Relaxed structures: R-3m RbHoO2(10-14) on Fm-3m K2Se(110)

3 cells of RbHoO2(10-14) on 2 of K2Se(110), with [20-2-1] along [001]; the film is strained by +4.5% and +0.5% in the plane and −1.1% along its normal. The learned potential PET-MAD placed the film on the substrate, for up to three pairs of terminations. DFT then relaxed up to 6 Å on each side of the interface, with the rest of the substrate held and the rest of the film rigid, and the same atoms of each slab alone.

The interface (24 Ho, 28 K, 48 O, 24 Rb and 14 Se atoms), relaxed in r2SCAN+rVV10:
138
Lattice="0 7.6361 0 -10.7991 0 0 0 0 50.4" pbc="T T F"
K -8.104 1.771 6.676
K -2.705 1.771 6.676
K -8.104 5.866 6.673
K -2.704 5.866 6.673
Se -5.407 7.634 6.814
Se -0.007 7.634 6.814
Se -8.107 3.818 9.271
Se -2.707 3.818 9.271
K -5.404 1.921 9.386
K -0.004 1.921 9.386
K -5.403 5.715 9.39
K -0.004 5.715 9.39
Se -5.4 0 12.037
Se 0 0 12.037
K -8.099 1.909 12.037
K -2.7 1.909 12.037
K -8.099 5.727 12.037
K -2.7 5.727 12.037
K -5.4 1.909 14.737
K 0 1.909 14.737
Se -8.099 3.818 14.737
Se -2.7 3.818 14.737
K -5.4 5.727 14.737
K 0 5.727 14.737
Se -5.4 0 17.437
Se 0 0 17.437
K -8.099 1.909 17.437
K -2.7 1.909 17.437
K -8.099 5.727 17.437
K -2.7 5.727 17.437
K -10.797 5.663 20.024
K -10.797 1.91 20.071
K -5.401 5.704 20.124
K -5.398 1.908 20.18
Se -8.107 3.825 20.197
Se -2.69 3.824 20.202
Se -10.794 7.546 22.59
K -8.235 1.855 22.844
K -8.151 5.916 22.797
K -2.647 5.92 22.789
Se -5.404 7.595 22.779
K -2.55 1.861 22.859
O -8.91 1.731 25.425
O -1.808 1.736 25.434
Rb -10.762 4.304 25.367
Ho -10.762 0.384 25.603
Rb -7.048 4.235 25.618
Rb -3.654 4.231 25.639
Ho -7.069 0.391 25.819
Ho -3.641 0.391 25.836
O -5.355 1.813 25.779
O -8.879 6.457 25.867
O -1.84 6.462 25.876
O -5.352 6.501 26.042
O -10.756 0.212 27.831
O -7.181 0.234 27.969
O -3.533 0.236 27.979
Rb -8.98 2.615 28.111
Rb -1.729 2.615 28.12
Ho -8.971 6.379 28.128
Ho -1.741 6.378 28.134
Ho -5.359 6.373 28.222
Rb -5.36 2.606 28.294
O -10.757 4.927 28.386
O -7.154 4.924 28.412
O -3.559 4.924 28.413
O -8.957 6.313 30.445
O -5.357 6.313 30.445
O -1.757 6.313 30.445
Rb -10.757 1.024 30.686
Rb -7.157 1.024 30.686
Rb -3.557 1.024 30.686
Ho -10.757 4.842 30.686
Ho -7.157 4.842 30.686
Ho -3.557 4.842 30.686
O -8.957 3.371 30.927
O -5.357 3.371 30.927
O -1.757 3.371 30.927
O -10.757 4.744 32.958
O -7.157 4.744 32.958
O -3.557 4.744 32.958
Ho -8.957 3.272 33.2
Ho -5.357 3.272 33.2
Ho -1.758 3.272 33.2
Rb -8.957 7.09 33.2
Rb -5.357 7.09 33.2
Rb -1.757 7.09 33.2
O -10.756 1.801 33.441
O -7.157 1.801 33.441
O -3.557 1.801 33.441
O -8.957 3.174 35.472
O -5.357 3.174 35.472
O -1.757 3.174 35.472
Ho -10.757 1.703 35.713
Ho -7.157 1.703 35.713
Ho -3.557 1.703 35.713
Rb -10.757 5.521 35.714
Rb -7.157 5.521 35.714
Rb -3.557 5.521 35.714
O -8.957 0.231 35.954
O -5.357 0.231 35.954
O -1.757 0.231 35.954
O -10.757 1.604 37.986
O -7.157 1.604 37.986
O -3.557 1.604 37.986
Ho -8.957 0.133 38.227
Ho -5.357 0.133 38.227
Ho -1.758 0.133 38.227
Rb -8.957 3.951 38.227
Rb -5.357 3.951 38.227
Rb -1.757 3.951 38.227
O -10.756 6.298 38.468
O -7.157 6.298 38.468
O -3.557 6.298 38.468
O -8.958 0.05 40.526
O -5.358 0.05 40.526
O -1.759 0.05 40.526
Rb -10.754 2.308 40.784
Rb -7.154 2.308 40.784
Rb -3.554 2.308 40.784
Ho -10.759 6.249 40.79
Ho -7.159 6.249 40.79
Ho -3.56 6.249 40.79
O -8.958 4.719 40.986
O -5.359 4.719 40.986
O -1.759 4.719 40.986
O -10.759 6.087 43.041
O -7.159 6.087 43.041
O -3.559 6.087 43.041
Ho -8.96 4.522 43.143
Ho -5.361 4.522 43.143
Ho -1.761 4.522 43.143
O -10.762 3.17 43.393
O -7.162 3.17 43.393
O -3.562 3.17 43.393
Rb -8.95 0.733 43.656
Rb -5.35 0.733 43.656
Rb -1.75 0.733 43.656

The strained slab of R-3m RbHoO2(10-14) alone (24 Ho, 48 O and 24 Rb atoms), relaxed in r2SCAN+rVV10:
96
Lattice="0 7.6361 0 -10.7991 0 0 0 0 32" pbc="T T F"
Rb -10.753 4.242 6.911
Rb -7.154 4.242 6.914
Rb -3.555 4.242 6.916
O -8.956 1.763 7.141
O -5.356 1.763 7.141
O -1.757 1.763 7.141
Ho -10.757 0.429 7.385
Ho -7.157 0.429 7.385
Ho -3.557 0.428 7.385
O -8.956 6.521 7.473
O -5.356 6.521 7.473
O -1.756 6.521 7.473
O -10.756 0.241 9.508
O -7.157 0.241 9.509
O -3.557 0.241 9.509
Rb -8.956 2.657 9.724
Rb -5.356 2.656 9.725
Rb -1.755 2.659 9.723
Ho -8.956 6.36 9.712
Ho -5.357 6.361 9.712
Ho -1.757 6.361 9.712
O -10.756 4.937 9.953
O -7.156 4.937 9.953
O -3.557 4.937 9.953
O -8.956 6.317 11.993
O -5.356 6.317 11.993
O -1.757 6.317 11.993
Rb -10.756 1.028 12.235
Rb -7.157 1.028 12.235
Rb -3.557 1.028 12.235
Ho -10.756 4.846 12.234
Ho -7.157 4.846 12.234
Ho -3.557 4.846 12.234
O -8.956 3.375 12.476
O -5.356 3.375 12.476
O -1.757 3.375 12.476
O -10.756 4.748 14.507
O -7.156 4.748 14.507
O -3.557 4.748 14.507
Ho -8.956 3.276 14.748
Ho -5.357 3.276 14.748
Ho -1.757 3.276 14.748
Rb -8.956 7.094 14.748
Rb -5.357 7.094 14.748
Rb -1.757 7.094 14.748
O -10.756 1.805 14.989
O -7.156 1.805 14.989
O -3.557 1.805 14.989
O -8.956 3.178 17.021
O -5.356 3.178 17.021
O -1.757 3.178 17.021
Ho -10.756 1.707 17.262
Ho -7.157 1.707 17.262
Ho -3.557 1.707 17.262
Rb -10.756 5.525 17.262
Rb -7.157 5.525 17.262
Rb -3.557 5.525 17.262
O -8.956 0.235 17.503
O -5.356 0.235 17.503
O -1.757 0.235 17.503
O -10.756 1.608 19.535
O -7.156 1.608 19.535
O -3.557 1.608 19.535
Ho -8.956 0.137 19.776
Ho -5.357 0.137 19.776
Ho -1.757 0.137 19.776
Rb -8.956 3.955 19.776
Rb -5.357 3.955 19.776
Rb -1.757 3.955 19.776
O -10.756 6.302 20.017
O -7.156 6.302 20.017
O -3.557 6.302 20.017
O -8.957 0.054 22.074
O -5.358 0.054 22.074
O -1.758 0.054 22.074
Rb -10.753 2.312 22.333
Rb -7.153 2.312 22.333
Rb -3.554 2.312 22.333
Ho -10.758 6.253 22.339
Ho -7.159 6.253 22.339
Ho -3.559 6.253 22.339
O -8.958 4.723 22.535
O -5.358 4.723 22.535
O -1.758 4.723 22.535
O -10.758 6.092 24.59
O -7.159 6.092 24.59
O -3.559 6.092 24.59
Ho -8.96 4.526 24.692
Ho -5.36 4.526 24.692
Ho -1.76 4.526 24.692
O -10.761 3.174 24.942
O -7.161 3.174 24.942
O -3.562 3.174 24.942
Rb -8.949 0.737 25.205
Rb -5.349 0.737 25.205
Rb -1.75 0.737 25.205
